Relaxed structures: CaTlO6I

In CaTlO6I, every I atom was replaced by Cl or Br. Each began in the structure of CaTlO6I, and the atoms and the lattice relaxed within its symmetry.

CaTlO6I (P312), relaxed in GAM (VASP):
{"group": "P312", "cell": {"a": 5.545, "c": 4.968}, "sites": [["Ca", "1f", "2/3", "1/3", 0.5], ["I", "1a", 0, 0, 0], ["O", "6l", 0.0027, 0.2828, 0.7804], ["Tl", "1c", "1/3", "2/3", 0]]}

CaTlO6I (P312), relaxed in LDA (CP2K):
{"group": "P312", "cell": {"a": 5.524, "c": 4.792}, "sites": [["Ca", "1f", "2/3", "1/3", 0.5], ["I", "1a", 0, 0, 0], ["O", "6l", 0.0053, 0.2935, 0.7688], ["Tl", "1c", "1/3", "2/3", 0]]}

CaTlO6Cl (P312), relaxed in PBEsol (our DFT code):
{"group": "P312", "cell": {"a": 5.242, "c": 4.771}, "sites": [["Ca", "1f", "2/3", "1/3", 0.5], ["Cl", "1a", 0, 0, 0], ["O", "6l", 0.2614, 0.0031, 0.7904], ["Tl", "1c", "1/3", "2/3", 0]]}

CaTlO6Cl (P312), relaxed in GAM (VASP):
{"group": "P312", "cell": {"a": 5.309, "c": 4.853}, "sites": [["Ca", "1f", "2/3", "1/3", 0.5], ["Cl", "1a", 0, 0, 0], ["O", "6l", 0.2581, 0.0027, 0.7943], ["Tl", "1c", "1/3", "2/3", 0]]}

CaTlO6Cl (P312), relaxed in r2SCAN+D3(BJ)-ATM (our DFT code):
{"group": "P312", "cell": {"a": 5.241, "c": 4.766}, "sites": [["Ca", "1f", "2/3", "1/3", 0.5], ["Cl", "1a", 0, 0, 0], ["O", "6l", 0.2619, 0.0033, 0.7911], ["Tl", "1c", "1/3", "2/3", 0]]}

CaTlO6Cl (P312), relaxed in LDA (CP2K):
{"group": "P312", "cell": {"a": 5.232, "c": 4.684}, "sites": [["Ca", "1f", "2/3", "1/3", 0.5], ["Cl", "1a", 0, 0, 0], ["O", "6l", 0.2611, 0.0028, 0.787], ["Tl", "1c", "1/3", "2/3", 0]]}

CaTlO6Br (P312), relaxed in PBEsol (our DFT code):
{"group": "P312", "cell": {"a": 5.355, "c": 4.853}, "sites": [["Br", "1a", 0, 0, 0], ["Ca", "1f", "2/3", "1/3", 0.5], ["O", "6l", 0.0004, 0.2736, 0.7825], ["Tl", "1c", "1/3", "2/3", 0]]}

CaTlO6Br (P312), relaxed in GAM (VASP):
{"group": "P312", "cell": {"a": 5.439, "c": 4.941}, "sites": [["Br", "1a", 0, 0, 0], ["Ca", "1f", "2/3", "1/3", 0.5], ["O", "6l", 0.0011, 0.2721, 0.7852], ["Tl", "1c", "1/3", "2/3", 0]]}

CaTlO6Br (P312), relaxed in r2SCAN+D3(BJ)-ATM (our DFT code):
{"group": "P312", "cell": {"a": 5.352, "c": 4.84}, "sites": [["Br", "1a", 0, 0, 0], ["Ca", "1f", "2/3", "1/3", 0.5], ["O", "6l", 0.0002, 0.2731, 0.7834], ["Tl", "1c", "1/3", "2/3", 0]]}

CaTlO6Br (P312), relaxed in LDA (CP2K):
{"group": "P312", "cell": {"a": 5.365, "c": 4.764}, "sites": [["Br", "1a", 0, 0, 0], ["Ca", "1f", "2/3", "1/3", 0.5], ["O", "6l", 0.0019, 0.2763, 0.7772], ["Tl", "1c", "1/3", "2/3", 0]]}

CaTlO6Br (P312), held on the lattice of CaTlO6I, relaxed in r2SCAN (our DFT code):
{"group": "P312", "cell": {"a": 5.474, "c": 4.896}, "sites": [["Br", "1a", 0, 0, 0], ["Ca", "1f", "2/3", "1/3", 0.5], ["O", "6l", 0.003, 0.2722, 0.7866], ["Tl", "1c", "1/3", "2/3", 0]]}

CaTlO6Br (P312), held on the lattice of CaTlO6I, relaxed in PBEsol (our DFT code):
{"group": "P312", "cell": {"a": 5.472, "c": 4.892}, "sites": [["Br", "1a", 0, 0, 0], ["Ca", "1f", "2/3", "1/3", 0.5], ["O", "6l", 0.0033, 0.273, 0.7849], ["Tl", "1c", "1/3", "2/3", 0]]}

CaTlO6Br (P312), held on the lattice of CaTlO6I, relaxed in GAM (VASP):
{"group": "P312", "cell": {"a": 5.545, "c": 4.968}, "sites": [["Br", "1a", 0, 0, 0], ["Ca", "1f", "2/3", "1/3", 0.5], ["O", "6l", 0.0033, 0.2713, 0.7868], ["Tl", "1c", "1/3", "2/3", 0]]}

CaTlO6Br (P312), held on the lattice of CaTlO6I, relaxed in r2SCAN+D3(BJ)-ATM (our DFT code):
{"group": "P312", "cell": {"a": 5.467, "c": 4.865}, "sites": [["Br", "1a", 0, 0, 0], ["Ca", "1f", "2/3", "1/3", 0.5], ["O", "6l", 0.0029, 0.2725, 0.7853], ["Tl", "1c", "1/3", "2/3", 0]]}

CaTlO6Br (P312), held on the lattice of CaTlO6I, relaxed in LDA (CP2K):
{"group": "P312", "cell": {"a": 5.524, "c": 4.792}, "sites": [["Br", "1a", 0, 0, 0], ["Ca", "1f", "2/3", "1/3", 0.5], ["O", "6l", 0.0052, 0.2757, 0.78], ["Tl", "1c", "1/3", "2/3", 0]]}
